Relaxed crystal structures

SrWN3 (P1), relaxed in HSE06:
{"group": "P1", "cell": {"a": 3.657, "b": 6.341, "c": 6.638, "alpha": 110.34, "beta": 96.55, "gamma": 91.02}, "sites": [["Sr", "1a", 0, 0, 0], ["Sr", "1a", 0.0652, 0.5303, 0.4705], ["W", "1a", 0.4789, 0.5095, 0.9815], ["W", "1a", 0.5518, 0.0319, 0.4764], ["N", "1a", 0.0708, 0.1003, 0.4224], ["N", "1a", 0.5167, 0.3358, 0.1415], ["N", "1a", 0.5242, 0.8069, 0.165], ["N", "1a", 0.5671, 0.862, 0.639], ["N", "1a", 0.6508, 0.3706, 0.6834], ["N", "1a", 0.951, 0.4868, 0.8462]]}

Na3WN3 (Cc), relaxed in HSE06:
{"group": "Cc", "cell": {"a": 13.675, "b": 11.037, "c": 6.374, "beta": 117.13}, "sites": [["Na", "4a", 0, 0.0217, 0], ["Na", "4a", 0.0174, 0.4862, 0.4365], ["Na", "4a", 0.1304, 0.2873, 0.8981], ["Na", "4a", 0.2513, 0.0373, 0.9687], ["Na", "4a", 0.2603, 0.4835, 0.6744], ["Na", "4a", 0.3722, 0.2355, 0.3986], ["W", "4a", 0.1371, 0.2381, 0.3737], ["W", "4a", 0.3893, 0.2603, 0.9424], ["N", "4a", 0.1412, 0.3907, 0.2739], ["N", "4a", 0.1744, 0.1336, 0.2026], ["N", "4a", 0.2425, 0.2255, 0.6991], ["N", "4a", 0.3821, 0.3888, 0.1101], ["N", "4a", 0.4358, 0.1306, 0.1365], ["N", "4a", 0.4887, 0.3006, 0.8165]]}

SrWN3 (P21/c), relaxed in HSE06:
{"group": "P2_1/c", "cell": {"a": 7.167, "b": 5.628, "c": 9.262, "beta": 127.69}, "sites": [["Sr", "4e", 0.2068, 0.2304, 0.3626], ["W", "4e", 0.3402, 0.7442, 0.6425], ["N", "4e", 0.0735, 0.5677, 0.5756], ["N", "4e", 0.3021, 0.76, 0.9357], ["N", "4e", 0.3666, 0.0816, 0.6927]]}
